Relaxed structures: Fm-3m TiN(100) on Pm-3m NdHg(100)

8 cells of TiN(100) on 5 of NdHg(100), with [010] along [012]; the film is strained by +0.4% and +0.4% in the plane and +0.1% along its normal. The learned potential PET-MAD placed the film on the substrate, for up to three pairs of terminations. DFT then relaxed up to 6 Å on each side of the interface, with the rest of the substrate held and the rest of the film rigid, and the same atoms of each slab alone.

The interface (20 Hg, 48 N, 20 Nd and 48 Ti atoms), relaxed in r2SCAN+rVV10:
136
Lattice="3.8 7.6001 0 -7.6001 3.8 0 0 0 40.32" pbc="T T F"
Hg -1.893 1.891 6.634
Hg -5.693 5.691 6.634
Hg -1.893 5.691 6.634
Hg 1.908 5.691 6.634
Hg -1.893 9.492 6.634
Nd -3.794 3.793 8.475
Nd 0.006 3.793 8.475
Nd -3.794 7.593 8.475
Nd 0.006 7.593 8.475
Nd -3.794 11.393 8.475
Hg -1.891 1.903 10.466
Hg -5.691 5.702 10.466
Hg -1.891 5.703 10.466
Hg 1.909 5.702 10.466
Hg -1.891 9.503 10.466
Nd 0 0 12.492
Nd -3.8 3.8 12.492
Nd 0 3.8 12.492
Nd -3.8 7.6 12.492
Nd 0 7.6 12.492
Hg -1.9 1.9 14.392
Hg -5.7 5.7 14.392
Hg -1.9 5.7 14.392
Hg 1.9 5.7 14.392
Hg -1.9 9.5 14.392
Nd -7.555 3.805 16.147
Nd -3.91 3.817 16.219
Nd -0.059 7.607 16.23
Nd 0.114 3.753 16.265
Nd -3.786 7.618 16.316
Hg -1.937 1.906 17.774
Hg -1.91 5.565 17.938
Hg 2.049 5.846 18.032
Hg -5.705 5.433 18.385
Hg -2.16 9.799 18.43
Nd -0.387 7.6 19.937
Nd -3.284 3.514 20.028
Nd 0.387 4.166 19.964
Nd -3.722 7.226 20.005
Nd -0.614 0.453 20.072
N -2.492 3.65 22.447
N 0.388 4.576 22.427
N -3.43 6.535 22.434
N -0.533 7.455 22.422
N -4.311 9.346 22.446
N -1.449 0.755 22.481
N -5.265 2.73 22.506
N -6.29 5.535 22.507
Ti -3.352 1.73 22.62
Ti -0.566 2.639 22.636
Ti -1.558 5.553 22.557
Ti 1.433 6.453 22.588
Ti -2.431 8.51 22.631
Ti -4.459 4.644 22.673
Ti -5.327 7.422 22.664
Ti -7.131 3.625 22.757
N -3.387 1.738 24.633
N -0.556 2.689 24.638
Ti -2.432 3.662 24.631
Ti 0.362 4.623 24.631
N -1.51 5.554 24.587
Ti -3.363 6.514 24.635
N 1.357 6.486 24.611
N -5.311 7.446 24.648
Ti -0.545 7.42 24.623
N -2.433 8.402 24.634
Ti -1.545 0.784 24.655
Ti -5.227 2.662 24.698
N -7.184 3.646 24.689
N -4.358 4.611 24.651
Ti -6.271 5.599 24.711
Ti -4.363 9.31 24.686
Ti -3.389 1.77 26.732
Ti -0.549 2.687 26.73
Ti -7.19 3.635 26.75
Ti -4.364 4.585 26.734
Ti -1.516 5.527 26.713
Ti 1.391 6.482 26.723
Ti -5.29 7.447 26.735
Ti -2.474 8.43 26.726
N -1.499 0.79 26.775
N -5.295 2.691 26.79
N -2.45 3.654 26.765
N 0.392 4.604 26.76
N -6.25 5.546 26.795
N -3.387 6.499 26.764
N -0.545 7.436 26.757
N -4.349 9.346 26.78
N -3.395 1.745 28.846
N -0.545 2.695 28.846
N -7.195 3.645 28.846
N -4.345 4.595 28.846
N -1.495 5.545 28.846
N 1.355 6.495 28.846
N -5.295 7.445 28.846
N -2.445 8.395 28.846
Ti -1.498 0.795 28.875
Ti -5.298 2.695 28.875
Ti -2.447 3.645 28.875
Ti 0.403 4.595 28.875
Ti -6.248 5.545 28.875
Ti -3.397 6.495 28.875
Ti -0.547 7.445 28.875
Ti -4.348 9.345 28.875
N -1.495 0.794 30.973
Ti -3.397 1.744 30.953
N -5.295 2.694 30.973
Ti -0.547 2.694 30.953
Ti -7.197 3.644 30.953
N -2.445 3.644 30.973
Ti -4.347 4.594 30.953
N 0.405 4.594 30.973
N -6.245 5.544 30.973
Ti -1.497 5.544 30.953
N -3.395 6.494 30.973
Ti 1.353 6.494 30.953
Ti -5.297 7.444 30.953
N -0.545 7.444 30.973
Ti -2.447 8.394 30.953
N -4.345 9.344 30.973
Ti -1.495 0.793 32.95
Ti -5.295 2.693 32.95
Ti -2.445 3.643 32.95
Ti 0.405 4.593 32.95
Ti -6.245 5.543 32.95
Ti -3.395 6.493 32.95
Ti -0.545 7.443 32.95
Ti -4.345 9.343 32.95
N -3.393 1.746 33.128
N -0.543 2.696 33.128
N -7.193 3.646 33.128
N -4.343 4.596 33.128
N -1.493 5.546 33.128
N 1.357 6.496 33.128
N -5.293 7.446 33.128
N -2.443 8.396 33.128

The strained slab of Fm-3m TiN(100) alone (48 N and 48 Ti atoms), relaxed in r2SCAN+rVV10:
96
Lattice="3.8 7.6001 0 -7.6001 3.8 0 0 0 24" pbc="T T F"
N -1.129 0.862 6.684
N -4.929 2.762 6.684
N -2.079 3.712 6.684
N 0.771 4.662 6.684
N -5.879 5.612 6.684
N -3.029 6.562 6.684
N -0.179 7.512 6.684
N -3.979 9.412 6.684
Ti -3.029 1.812 6.845
Ti -0.179 2.762 6.845
Ti -6.83 3.712 6.845
Ti -3.98 4.662 6.845
Ti -1.13 5.612 6.845
Ti 1.72 6.562 6.845
Ti -4.929 7.512 6.845
Ti -2.079 8.462 6.845
N -3.029 1.812 8.817
N -0.179 2.762 8.817
N -6.829 3.712 8.817
N -3.979 4.662 8.817
N -1.129 5.612 8.817
N 1.72 6.562 8.817
N -4.929 7.512 8.817
N -2.079 8.462 8.817
Ti -1.129 0.862 8.873
Ti -4.93 2.762 8.873
Ti -2.079 3.712 8.873
Ti 0.77 4.662 8.873
Ti -5.88 5.612 8.873
Ti -3.029 6.562 8.873
Ti -0.18 7.512 8.873
Ti -3.979 9.412 8.873
Ti -3.029 1.812 10.926
Ti -0.179 2.761 10.926
Ti -6.83 3.712 10.926
Ti -3.979 4.662 10.926
Ti -1.13 5.612 10.926
Ti 1.721 6.562 10.926
Ti -4.929 7.512 10.926
Ti -2.079 8.462 10.926
N -1.129 0.862 10.975
N -4.929 2.762 10.975
N -2.079 3.712 10.975
N 0.771 4.662 10.975
N -5.879 5.612 10.975
N -3.029 6.562 10.975
N -0.179 7.512 10.975
N -3.979 9.412 10.975
N -3.028 1.812 13.043
N -0.178 2.762 13.043
N -6.828 3.712 13.043
N -3.978 4.662 13.043
N -1.128 5.612 13.043
N 1.722 6.562 13.043
N -4.928 7.512 13.043
N -2.078 8.462 13.043
Ti -1.13 0.862 13.072
Ti -4.93 2.762 13.072
Ti -2.08 3.712 13.072
Ti 0.77 4.662 13.072
Ti -5.88 5.612 13.072
Ti -3.03 6.562 13.072
Ti -0.18 7.512 13.072
Ti -3.98 9.412 13.072
Ti -3.03 1.811 15.15
Ti -0.18 2.761 15.15
Ti -6.83 3.71 15.15
Ti -3.98 4.66 15.15
Ti -1.13 5.611 15.15
Ti 1.72 6.561 15.15
Ti -4.93 7.511 15.15
Ti -2.08 8.461 15.15
N -1.128 0.861 15.17
N -4.928 2.761 15.17
N -2.078 3.711 15.17
N 0.772 4.661 15.17
N -5.878 5.611 15.17
N -3.028 6.561 15.17
N -0.178 7.511 15.17
N -3.978 9.411 15.17
Ti -1.127 0.86 17.147
Ti -4.927 2.76 17.147
Ti -2.078 3.71 17.147
Ti 0.773 4.66 17.147
Ti -5.878 5.61 17.147
Ti -3.027 6.56 17.147
Ti -0.177 7.51 17.147
Ti -3.978 9.41 17.147
N -3.026 1.813 17.325
N -0.176 2.763 17.325
N -6.826 3.713 17.325
N -3.976 4.663 17.325
N -1.126 5.613 17.325
N 1.724 6.563 17.325
N -4.926 7.513 17.325
N -2.076 8.463 17.325

The interface (20 Hg, 48 N, 20 Nd and 48 Ti atoms), relaxed in r2SCAN+rVV10:
136
Lattice="3.8 7.6001 0 -7.6001 3.8 0 0 0 40.32" pbc="T T F"
Nd -3.794 3.793 6.678
Nd 0.006 3.793 6.678
Nd -3.794 7.593 6.678
Nd 0.006 7.593 6.678
Nd -3.794 11.393 6.678
Hg -1.893 1.896 8.492
Hg -5.694 5.696 8.492
Hg -1.893 5.696 8.492
Hg 1.907 5.696 8.492
Hg -1.893 9.496 8.492
Nd -3.8 3.798 10.614
Nd 0 3.798 10.614
Nd -3.8 7.598 10.614
Nd 0 7.598 10.614
Nd -3.8 11.398 10.614
Hg -1.9 1.9 12.585
Hg -5.7 5.7 12.585
Hg -1.9 5.7 12.585
Hg 1.9 5.7 12.585
Hg -1.9 9.5 12.585
Nd 0 0 14.485
Nd -3.8 3.8 14.485
Nd 0 3.8 14.485
Nd -3.8 7.6 14.485
Nd 0 7.6 14.485
Hg -1.896 1.959 16.39
Hg -5.641 5.69 16.414
Hg 1.87 5.687 16.377
Hg -1.894 9.468 16.399
Hg -1.923 5.709 16.475
Nd -3.799 11.383 18.188
Nd 0.039 3.812 18.299
Nd 0.014 7.653 18.283
Nd -3.776 3.769 18.368
Nd -3.844 7.601 18.352
Hg -1.861 5.729 20.006
Hg -1.783 1.877 20.095
Hg -5.741 5.619 20.083
Hg 1.879 5.798 20.109
Hg -1.963 9.501 20.101
Ti -0.153 0.092 22.817
Ti -3.952 1.986 22.815
N 0.782 1.991 22.793
N -5.857 2.948 22.792
Ti -1.108 2.978 22.821
N -3.014 3.888 22.79
Ti 1.744 3.873 22.817
Ti -4.873 4.829 22.823
N -0.16 4.827 22.793
N 2.705 5.783 22.786
N -3.952 6.741 22.791
Ti 0.755 6.73 22.819
N -1.101 7.679 22.795
Ti -3.009 8.606 22.819
N 1.733 8.624 22.787
Ti -2.069 5.787 22.851
N -0.158 0.086 24.839
N -3.958 1.985 24.846
N 1.742 3.884 24.846
N 0.79 6.733 24.847
N -3.007 8.633 24.848
Ti -2.051 1.028 24.891
Ti 0.787 1.977 24.894
Ti -5.869 2.934 24.893
N -1.109 2.936 24.851
Ti -3.016 3.867 24.913
N -4.907 4.835 24.853
Ti -0.14 4.828 24.909
N -2.058 5.785 24.87
Ti 2.695 5.794 24.89
Ti -3.972 6.748 24.912
Ti -1.097 7.701 24.908
Ti -0.156 0.087 26.973
N -2.055 1.032 27.021
Ti -3.956 1.989 26.979
N 0.79 1.981 27.023
N -5.861 2.936 27.023
Ti -1.118 2.957 26.979
N -3.008 3.884 27.03
Ti 1.744 3.88 26.979
Ti -4.884 4.842 26.98
N -0.158 4.834 27.029
Ti -2.063 5.781 26.983
N 2.694 5.788 27.02
N -3.958 6.734 27.03
Ti 0.772 6.725 26.978
N -1.108 7.684 27.029
Ti -3.001 8.613 26.979
N -0.157 0.083 29.097
Ti -2.059 1.034 29.126
N -3.957 1.983 29.097
Ti 0.791 1.984 29.126
Ti -5.859 2.933 29.126
N -1.107 2.933 29.097
Ti -3.009 3.884 29.126
N 1.743 3.883 29.097
N -4.907 4.833 29.097
Ti -0.159 4.833 29.126
N -2.057 5.783 29.097
Ti 2.691 5.784 29.126
Ti -3.959 6.734 29.126
N 0.793 6.733 29.097
Ti -1.109 7.684 29.126
N -3.007 8.633 29.097
Ti -0.159 0.082 31.204
N -2.057 1.032 31.224
Ti -3.959 1.982 31.204
N 0.793 1.982 31.224
N -5.857 2.932 31.224
Ti -1.109 2.932 31.204
N -3.007 3.882 31.224
Ti 1.741 3.882 31.204
Ti -4.909 4.832 31.204
N -0.157 4.833 31.224
Ti -2.059 5.782 31.204
N 2.693 5.782 31.224
N -3.957 6.733 31.224
Ti 0.791 6.732 31.204
N -1.107 7.683 31.224
Ti -3.009 8.632 31.204
Ti -2.056 1.031 33.201
Ti 0.794 1.982 33.201
Ti -5.856 2.931 33.201
Ti -3.006 3.882 33.201
Ti -0.156 4.832 33.201
Ti 2.694 5.782 33.201
Ti -3.956 6.732 33.201
Ti -1.106 7.681 33.201
N -0.155 0.084 33.379
N -3.955 1.984 33.379
N -1.105 2.934 33.379
N 1.745 3.884 33.379
N -4.905 4.834 33.379
N -2.055 5.784 33.379
N 0.795 6.734 33.379
N -3.005 8.634 33.379
